Relaxed structures from a DFT study of Ti on W's site at the 1/2⟨111⟩ screw dislocation in W (Im-3m)

They can include metastable forms and reference structures, such as a clean host or a free molecule. Learned potentials proposed many of the starting structures, and made any amorphous part.

The defect in the dipole's cell (TiW692), relaxed in PBEsol with the first 510 atoms held:
693
Lattice="27.0911 -24.573 1.3645 27.0911 24.573 -1.3645 0 0 8.1959" pbc="T T T"
W 27.739 21.22 -1.048
W 14.846 12.286 -0.56
W 38.057 12.286 -0.622
W 18.725 10.058 -0.394
W 18.725 14.513 -0.394
W 34.188 14.516 -0.444
W 18.73 5.598 -0.292
W 22.596 7.825 -0.271
W 30.321 7.82 -0.297
W 26.46 10.053 -0.285
W 22.595 12.285 -0.315
W 30.324 12.285 -0.341
W 26.46 14.517 -0.285
W 22.596 16.746 -0.27
W 30.321 16.75 -0.297
W 26.457 5.587 -0.202
W 26.457 18.983 -0.201
W 30.312 21.222 -0.164
W 18.73 1.13 -0.056
W 9.648 3.382 -0.082
W 22.593 3.359 -0.137
W 26.447 1.117 -0.048
W 26.448 23.455 -0.047
W 9.663 7.834 0.073
W 18.719 -3.354 0.215
W 14.889 -1.138 0.218
W 13.558 5.616 0.33
W 13.552 10.061 0.293
W 4.501 -1.111 0.377
W 50.966 -1.122 0.412
W 36.767 14.515 0.355
W 14.84 -5.6 0.491
W 8.349 1.134 0.536
W 17.436 7.83 0.506
W 17.432 12.285 0.46
W 32.9 12.285 0.502
W 32.897 16.749 0.546
W 38.052 -10.062 0.614
W 4.494 3.365 0.618
W 21.306 10.056 0.584
W 29.036 10.053 0.603
W 25.172 12.285 0.616
W 21.306 14.514 0.584
W 29.035 14.518 0.603
W 13.577 1.143 0.677
W 17.444 3.369 0.681
W 21.307 5.595 0.679
W 29.031 5.586 0.688
W 25.172 7.822 0.658
W 25.172 16.748 0.659
W 21.307 18.976 0.68
W 29.031 18.985 0.689
W 10.966 -7.831 0.756
W 10.956 -3.378 0.835
W 25.167 3.355 0.781
W 25.166 21.217 0.783
W 21.302 1.125 0.865
W 8.365 5.604 0.854
W 7.092 -5.594 1.009
W 29.011 -3.359 1.044
W 17.446 -1.116 1.026
W 25.157 -1.118 0.955
W 25.147 -18.984 1.107
W 25.147 -5.588 1.108
W 21.292 -3.351 1.072
W 12.257 3.415 1.137
W 12.257 7.837 1.137
W 32.874 -18.973 1.198
W 21.283 -16.751 1.203
W 29.008 -16.746 1.177
W 25.144 -14.517 1.191
W 21.28 -12.286 1.248
W 29.009 -12.286 1.222
W 25.144 -10.054 1.192
W 21.283 -7.821 1.204
W 29.009 -7.825 1.177
W 49.684 -3.36 1.23
W 7.067 -1.116 1.246
W 32.879 -14.514 1.3
W 32.879 -10.059 1.301
W 17.422 -5.593 1.263
W 16.141 10.059 1.327
W 35.477 12.286 1.317
W 16.141 14.512 1.328
W 17.416 -10.056 1.35
W 13.556 -3.378 1.437
W 3.211 1.126 1.408
W 16.149 5.603 1.419
W 35.476 16.746 1.351
W 13.547 -12.287 1.528
W 36.758 -12.287 1.467
W 13.547 -7.831 1.515
W 20.017 7.828 1.501
W 23.884 10.054 1.53
W 31.611 10.053 1.461
W 20.015 12.285 1.454
W 27.748 12.285 1.518
W 23.884 14.516 1.531
W 31.611 14.518 1.461
W 20.017 16.743 1.502
W 10.935 1.141 1.594
W 7.069 3.37 1.591
W 23.882 5.591 1.617
W 27.747 7.82 1.56
W 27.747 16.75 1.561
W 23.882 18.98 1.618
W 31.605 18.983 1.552
W 40.643 -10.062 1.658
W 16.163 1.133 1.737
W 20.019 3.365 1.655
W 27.739 3.351 1.683
W 27.739 21.22 1.684
W 9.673 -5.6 1.781
W 23.876 1.121 1.778
W 27.728 -23.452 1.859
W 20.012 -1.111 1.896
W 27.729 -1.121 1.861
W 10.956 5.617 1.943
W 23.865 -21.221 1.955
W 27.721 -18.98 2.021
W 27.722 -5.591 2.021
W 23.865 -3.352 1.955
W 23.857 -16.751 2.078
W 31.587 -16.744 2.137
W 27.72 -14.516 2.108
W 23.856 -12.286 2.12
W 27.72 -10.055 2.108
W 23.857 -7.821 2.079
W 31.587 -7.828 2.138
W 19.999 -5.588 2.088
W 5.793 -3.355 2.058
W 16.145 -3.365 2.138
W 9.624 -1.138 2.056
W 38.057 12.286 2.11
W 19.993 -14.518 2.177
W 31.589 -12.286 2.185
W 19.993 -10.054 2.177
W 1.929 -1.114 2.218
W 14.85 7.834 2.201
W 14.846 12.286 2.172
W 35.463 -14.513 2.311
W 16.127 -12.286 2.321
W 35.463 -10.06 2.311
W 16.128 -7.826 2.288
W 5.783 1.13 2.329
W 52.247 1.117 2.321
W 18.725 10.058 2.338
W 18.725 14.513 2.338
W 34.188 14.516 2.288
W 14.865 3.382 2.354
W 18.73 5.598 2.44
W 30.321 7.82 2.435
W 26.46 10.053 2.447
W 22.595 12.285 2.417
W 30.324 12.285 2.391
W 26.46 14.517 2.447
W 30.321 16.75 2.435
W 39.348 -12.287 2.501
W 12.256 -10.059 2.502
W 12.257 -5.603 2.502
W 12.258 -1.144 2.499
W 26.457 5.587 2.53
W 22.596 7.825 2.461
W 22.596 16.746 2.462
W 26.457 18.983 2.531
W 9.648 3.382 2.65
W 22.593 3.359 2.595
W 30.312 21.222 2.568
W 18.73 1.13 2.676
W 26.447 1.117 2.684
W 26.448 23.455 2.685
W 22.584 -1.114 2.787
W 9.663 7.834 2.805
W 26.437 -21.217 2.856
W 8.368 -3.366 2.867
W 18.719 -3.354 2.947
W 26.438 -3.355 2.857
W 22.573 -18.986 2.95
W 30.297 -18.976 2.959
W 26.432 -16.749 2.979
W 22.568 -14.518 3.035
W 26.432 -12.285 3.023
W 22.568 -10.053 3.035
W 26.432 -7.823 2.98
W 22.573 -5.587 2.95
W 30.297 -5.596 2.959
W 14.889 -1.138 2.95
W 13.552 10.061 3.025
W 34.168 -16.743 3.132
W 30.298 -14.515 3.054
W 18.704 -12.286 3.137
W 30.298 -10.057 3.055
W 18.707 -7.823 3.093
W 4.501 -1.111 3.109
W 50.966 -1.122 3.144
W 13.558 5.616 3.062
W 36.767 14.515 3.087
W 34.172 -12.286 3.178
W 14.84 -5.6 3.223
W 17.436 7.83 3.238
W 17.432 12.285 3.192
W 32.9 12.285 3.234
W 38.052 -14.512 3.345
W 14.837 -10.058 3.283
W 38.052 -10.062 3.346
W 8.349 1.134 3.268
W 21.306 10.056 3.316
W 29.036 10.053 3.335
W 25.172 12.285 3.348
W 21.306 14.514 3.316
W 29.035 14.518 3.335
W 32.897 16.749 3.278
W 13.577 1.143 3.409
W 4.494 3.365 3.35
W 17.444 3.369 3.413
W 21.307 5.595 3.411
W 29.031 5.586 3.42
W 25.172 7.822 3.39
W 25.172 16.748 3.391
W 21.307 18.976 3.412
W 29.031 18.985 3.421
W 10.966 -7.831 3.488
W 25.167 3.355 3.513
W 25.166 21.217 3.515
W 10.956 -3.378 3.567
W 21.302 1.125 3.597
W 8.365 5.604 3.586
W 7.092 -5.594 3.741
W 25.157 -1.118 3.687
W 29.011 -21.213 3.774
W 25.147 -18.984 3.839
W 25.147 -5.588 3.84
W 21.292 -3.351 3.804
W 29.011 -3.359 3.776
W 17.446 -1.116 3.758
W 32.874 -18.973 3.93
W 21.283 -16.751 3.935
W 29.008 -16.746 3.909
W 25.144 -14.517 3.923
W 25.144 -10.054 3.924
W 21.283 -7.821 3.936
W 29.009 -7.825 3.909
W 12.257 3.415 3.869
W 12.257 7.837 3.869
W 32.879 -14.514 4.032
W 21.28 -12.286 3.98
W 29.009 -12.286 3.954
W 32.879 -10.059 4.033
W 17.422 -5.593 3.995
W 49.684 -3.36 3.962
W 7.067 -1.116 3.978
W 35.477 12.286 4.049
W 17.416 -10.056 4.082
W 3.211 1.126 4.14
W 16.141 10.059 4.059
W 16.141 14.512 4.06
W 35.476 16.746 4.083
W 36.758 -12.287 4.199
W 13.547 -7.831 4.247
W 13.556 -3.378 4.169
W 16.149 5.603 4.151
W 20.017 7.828 4.233
W 31.611 10.053 4.193
W 20.015 12.285 4.186
W 31.611 14.518 4.193
W 20.017 16.743 4.234
W 13.547 -12.287 4.26
W 10.935 1.141 4.326
W 7.069 3.37 4.323
W 23.882 5.591 4.349
W 27.747 7.82 4.292
W 23.884 10.054 4.262
W 27.748 12.285 4.25
W 23.884 14.516 4.263
W 27.747 16.75 4.293
W 31.605 18.983 4.283
W 40.643 -10.062 4.39
W 20.019 3.365 4.387
W 27.739 3.351 4.415
W 23.882 18.98 4.35
W 27.739 21.22 4.416
W 9.673 -5.6 4.513
W 16.163 1.133 4.469
W 23.876 1.121 4.51
W 27.728 -23.452 4.591
W 20.012 -1.111 4.628
W 27.729 -1.121 4.593
W 23.865 -21.221 4.687
W 23.865 -3.352 4.687
W 10.956 5.617 4.675
W 27.721 -18.98 4.753
W 23.857 -16.751 4.81
W 27.72 -14.516 4.84
W 27.72 -10.055 4.84
W 23.857 -7.821 4.811
W 19.999 -5.588 4.82
W 27.722 -5.591 4.753
W 5.793 -3.355 4.79
W 9.624 -1.138 4.788
W 38.057 12.286 4.842
W 31.587 -16.744 4.869
W 19.993 -14.518 4.909
W 23.856 -12.286 4.852
W 31.589 -12.286 4.917
W 19.993 -10.054 4.909
W 31.587 -7.828 4.87
W 16.145 -3.365 4.87
W 14.85 7.834 4.933
W 14.846 12.286 4.904
W 35.463 -14.513 5.043
W 35.463 -10.06 5.043
W 16.128 -7.827 5.02
W 1.929 -1.114 4.95
W 34.188 14.516 5.02
W 16.127 -12.286 5.053
W 5.783 1.13 5.061
W 52.247 1.117 5.053
W 14.865 3.382 5.086
W 18.725 10.058 5.07
W 22.595 12.285 5.149
W 30.324 12.285 5.123
W 18.725 14.513 5.07
W 39.348 -12.287 5.233
W 12.256 -10.059 5.234
W 12.257 -5.603 5.234
W 12.258 -1.144 5.231
W 18.73 5.598 5.172
W 22.596 7.825 5.193
W 30.321 7.82 5.167
W 26.46 10.053 5.179
W 26.46 14.517 5.179
W 22.596 16.746 5.194
W 30.321 16.75 5.167
W 22.593 3.359 5.327
W 26.457 5.587 5.262
W 26.457 18.983 5.263
W 30.312 21.222 5.3
W 18.73 1.13 5.408
W 26.447 1.117 5.416
W 9.648 3.382 5.382
W 26.448 23.455 5.417
W 22.584 -1.114 5.519
W 9.663 7.834 5.537
W 26.437 -21.217 5.588
W 8.368 -3.366 5.599
W 26.438 -3.355 5.589
W 22.573 -18.986 5.682
W 30.297 -18.976 5.691
W 26.432 -16.749 5.711
W 26.432 -7.823 5.712
W 22.573 -5.587 5.682
W 30.297 -5.596 5.691
W 18.719 -3.354 5.679
W 14.889 -1.138 5.682
W 22.568 -14.518 5.767
W 30.298 -14.515 5.786
W 26.432 -12.285 5.755
W 22.568 -10.053 5.767
W 30.298 -10.057 5.786
W 18.707 -7.823 5.825
W 4.501 -1.111 5.841
W 13.558 5.616 5.794
W 13.552 10.061 5.757
W 36.767 14.515 5.819
W 34.168 -16.743 5.864
W 18.704 -12.286 5.869
W 34.172 -12.286 5.91
W 50.966 -1.122 5.876
W 17.432 12.285 5.924
W 14.837 -10.058 6.015
W 14.84 -5.6 5.955
W 8.349 1.134 6
W 17.436 7.83 5.97
W 21.306 10.056 6.048
W 32.9 12.285 5.966
W 21.306 14.514 6.048
W 32.897 16.749 6.01
W 38.052 -14.512 6.077
W 38.052 -10.062 6.078
W 13.577 1.143 6.141
W 4.494 3.365 6.082
W 17.444 3.369 6.145
W 21.307 5.595 6.143
W 25.172 7.822 6.122
W 29.036 10.053 6.067
W 25.172 12.285 6.08
W 29.035 14.518 6.067
W 25.172 16.748 6.123
W 21.307 18.976 6.144
W 10.966 -7.831 6.22
W 25.167 3.355 6.245
W 29.031 5.586 6.152
W 29.031 18.985 6.153
W 25.166 21.217 6.247
W 10.956 -3.378 6.299
W 21.302 1.125 6.329
W 8.365 5.604 6.318
W 25.157 -1.118 6.419
W 29.011 -21.213 6.506
W 7.092 -5.594 6.473
W 21.292 -3.351 6.536
W 29.011 -3.359 6.508
W 17.446 -1.116 6.49
W 25.147 -18.984 6.571
W 29.008 -16.746 6.641
W 29.009 -7.825 6.641
W 25.147 -5.588 6.572
W 12.257 3.415 6.601
W 12.257 7.837 6.601
W 32.874 -18.973 6.662
W 21.283 -16.751 6.667
W 25.144 -14.517 6.655
W 21.28 -12.286 6.712
W 29.009 -12.286 6.686
W 25.144 -10.054 6.655
W 21.283 -7.821 6.668
W 17.422 -5.593 6.727
W 49.684 -3.36 6.693
W 7.067 -1.116 6.71
W 32.879 -14.514 6.764
W 17.416 -10.056 6.814
W 32.879 -10.059 6.765
W 16.141 10.059 6.791
W 35.477 12.286 6.781
W 16.141 14.512 6.792
W 35.476 16.746 6.815
W 36.758 -12.287 6.931
W 13.556 -3.378 6.901
W 3.211 1.126 6.872
W 16.149 5.603 6.883
W 31.611 10.053 6.925
W 20.015 12.285 6.918
W 31.611 14.518 6.926
W 13.547 -12.287 6.992
W 13.547 -7.831 6.979
W 20.017 7.828 6.965
W 27.747 7.82 7.024
W 23.884 10.054 6.994
W 27.748 12.285 6.982
W 23.884 14.516 6.995
W 20.017 16.743 6.966
W 27.747 16.75 7.025
W 31.605 18.983 7.016
W 40.643 -10.062 7.122
W 10.935 1.141 7.058
W 7.069 3.37 7.055
W 20.019 3.365 7.119
W 27.739 3.351 7.147
W 23.882 5.591 7.081
W 23.882 18.98 7.082
W 9.673 -5.6 7.245
W 16.163 1.133 7.201
W 23.876 1.121 7.242
W 27.728 -23.452 7.323
W 27.729 -1.121 7.325
W 23.865 -21.221 7.419
W 23.865 -3.352 7.419
W 20.012 -1.111 7.36
W 10.956 5.617 7.407
W 27.721 -18.98 7.485
W 23.857 -16.751 7.542
W 23.857 -7.821 7.543
W 27.722 -5.591 7.485
W 5.793 -3.355 7.522
W 9.624 -1.138 7.52
W 31.587 -16.744 7.601
W 19.993 -14.518 7.641
W 27.72 -14.516 7.572
W 23.856 -12.286 7.584
W 31.589 -12.286 7.649
W 19.993 -10.054 7.641
W 27.72 -10.055 7.572
W 31.587 -7.828 7.602
W 19.999 -5.588 7.552
W 16.145 -3.365 7.602
W 1.929 -1.114 7.682
W 14.85 7.834 7.665
W 35.463 -14.513 7.775
W 16.127 -12.286 7.785
W 35.463 -10.06 7.775
W 16.128 -7.827 7.752
W 5.783 1.13 7.793
W 52.247 1.117 7.785
W 14.865 3.382 7.819
W 39.348 -12.287 7.966
W 12.256 -10.059 7.966
W 12.257 -5.603 7.966
W 12.258 -1.144 7.963
W 26.437 -21.217 8.32
W 8.368 -3.366 8.331
W 26.438 -3.355 8.321
W 22.584 -1.114 8.251
W 22.573 -18.986 8.414
W 30.297 -18.976 8.423
W 26.432 -16.749 8.443
W 26.432 -7.823 8.444
W 22.573 -5.587 8.414
W 30.297 -5.596 8.423
W 22.568 -14.518 8.499
W 30.298 -14.515 8.518
W 26.432 -12.285 8.487
W 22.568 -10.053 8.499
W 30.298 -10.057 8.519
W 34.168 -16.743 8.596
W 18.704 -12.286 8.601
W 34.172 -12.286 8.642
W 18.707 -7.823 8.557
W 14.837 -10.058 8.748
W 38.052 -14.512 8.809
W 29.011 -21.213 9.238
W 34.188 10.055 -0.443
W 30.313 3.35 -0.163
W 44.511 5.592 -0.103
W 40.648 3.374 0.072
W 34.16 -3.371 0.228
W 38.029 -1.138 0.224
W 40.638 7.83 0.152
W 47.11 -3.366 0.289
W 43.255 -1.135 0.369
W 36.765 5.6 0.414
W 36.767 10.058 0.356
W 47.101 1.111 0.529
W 32.898 7.822 0.547
W 38.046 -5.617 0.577
W 36.717 1.139 0.689
W 32.887 3.352 0.695
W 47.089 5.589 0.723
W 41.941 -7.835 0.835
W 43.237 3.367 0.771
W 29.02 1.113 0.853
W 43.218 7.825 0.923
W 41.956 -3.381 0.993
W 32.875 -1.131 0.966
W 45.821 -5.601 1.074
Ti 39.345 1.146 1.142
W 39.348 5.606 1.138
W 39.348 10.059 1.137
W 32.874 -5.599 1.2
W 36.739 -3.381 1.283
W 45.82 -1.131 1.308
W 17.416 -14.516 1.351
W 36.754 -7.834 1.438
W 49.675 1.114 1.421
W 35.478 7.825 1.352
W 35.457 3.367 1.504
W 41.98 1.138 1.583
W 45.809 3.353 1.58
W 31.606 5.587 1.552
W 40.649 -5.617 1.697
W 31.594 1.111 1.745
W 44.527 -7.831 1.871
W 35.441 -1.135 1.907
W 41.93 5.6 1.862
W 41.929 10.058 1.919
W 31.585 -3.365 1.985
W 44.536 -3.371 2.048
W 40.667 -1.134 2.056
W 38.058 7.83 2.124
W 35.456 -5.602 2.22
W 48.392 -1.127 2.231
W 38.047 3.375 2.204
W 34.188 10.056 2.289
W 44.528 1.114 2.387
W 48.382 3.35 2.438
W 34.184 5.591 2.378
W 39.348 -7.838 2.502
W 39.346 -3.417 2.504
W 34.158 1.114 2.619
W 30.313 3.35 2.569
W 44.512 5.593 2.629
W 43.24 -5.604 2.787
W 30.303 -1.126 2.775
W 40.64 3.372 2.8
W 38.027 -1.134 2.947
W 40.638 7.831 2.883
W 34.16 -3.37 2.959
W 47.11 -3.366 3.022
W 18.707 -16.75 3.093
W 34.168 -7.83 3.134
W 43.256 -1.139 3.103
W 36.768 5.596 3.146
W 36.767 10.058 3.088
W 38.046 -5.616 3.308
W 47.103 1.11 3.261
W 32.898 7.822 3.278
W 36.72 1.142 3.421
W 32.885 3.353 3.427
W 43.234 3.367 3.505
W 47.09 5.589 3.455
W 41.942 -7.835 3.567
W 29.021 1.113 3.585
W 41.956 -3.382 3.723
W 32.874 -1.131 3.699
W 43.219 7.827 3.656
W 45.821 -5.601 3.807
W 32.874 -5.599 3.931
W 39.337 1.146 3.903
W 39.349 5.607 3.871
W 39.348 10.058 3.87
W 36.74 -3.382 4.016
W 45.819 -1.13 4.039
W 17.416 -14.517 4.082
W 35.476 7.827 4.083
W 36.754 -7.834 4.171
W 49.674 1.114 4.153
W 35.459 3.364 4.236
W 41.975 1.134 4.309
W 45.809 3.353 4.311
W 31.606 5.587 4.285
W 40.649 -5.618 4.428
W 31.593 1.11 4.478
W 44.527 -7.832 4.603
W 35.441 -1.135 4.638
W 41.931 5.601 4.591
W 31.586 -3.364 4.717
W 41.929 10.059 4.651
W 44.535 -3.372 4.781
W 40.672 -1.144 4.787
W 38.046 3.385 4.936
W 38.057 7.831 4.854
W 35.456 -5.602 4.952
W 48.393 -1.127 4.963
W 34.188 10.056 5.021
W 44.535 1.115 5.12
W 34.183 5.592 5.109
W 39.348 -7.839 5.234
W 39.348 -3.419 5.235
W 48.383 3.351 5.17
W 30.312 3.35 5.3
W 34.161 1.115 5.351
W 44.512 5.593 5.362
W 43.239 -5.603 5.519
W 30.302 -1.126 5.507
W 40.649 3.384 5.536
W 40.639 7.831 5.617
W 34.16 -3.371 5.691
W 38.025 -1.148 5.691
W 18.707 -16.75 5.824
W 47.109 -3.365 5.753
W 43.255 -1.135 5.834
W 36.767 10.058 5.82
W 34.168 -7.831 5.866
W 36.765 5.601 5.88
W 38.046 -5.617 6.042
W 47.103 1.11 5.992
W 32.897 7.822 6.011
W 36.72 1.135 6.16
W 32.886 3.352 6.16
W 43.236 3.364 6.234
W 47.09 5.589 6.186
W 41.941 -7.835 6.299
W 29.021 1.113 6.318
W 32.877 -1.13 6.432
W 43.219 7.827 6.388
W 45.821 -5.601 6.538
W 41.956 -3.381 6.457
W 39.354 1.146 6.578
W 39.346 5.607 6.601
W 39.348 10.058 6.601
W 32.874 -5.599 6.663
W 36.739 -3.382 6.75
W 17.416 -14.516 6.815
W 45.821 -1.131 6.772
W 35.477 7.826 6.815
W 36.754 -7.835 6.902
W 49.674 1.114 6.885
W 41.975 1.141 7.047
W 35.461 3.367 6.965
W 45.81 3.354 7.044
W 31.606 5.587 7.016
W 40.649 -5.617 7.162
W 31.593 1.111 7.21
W 44.527 -7.831 7.335
W 41.927 5.596 7.326
W 31.585 -3.365 7.449
W 35.44 -1.138 7.368
W 41.929 10.058 7.383
W 44.535 -3.37 7.513
W 40.67 -1.13 7.531
W 38.057 7.831 7.588
W 35.455 -5.603 7.684
W 48.393 -1.127 7.695
W 38.055 3.373 7.672
W 34.183 5.592 7.842
W 44.538 1.115 7.852
W 48.382 3.35 7.902
W 39.348 -7.838 7.966
W 39.349 -3.418 7.966
W 34.168 1.113 8.085
W 30.303 -1.126 8.24
W 43.239 -5.603 8.251
W 18.707 -16.75 8.557
W 34.168 -7.83 8.598
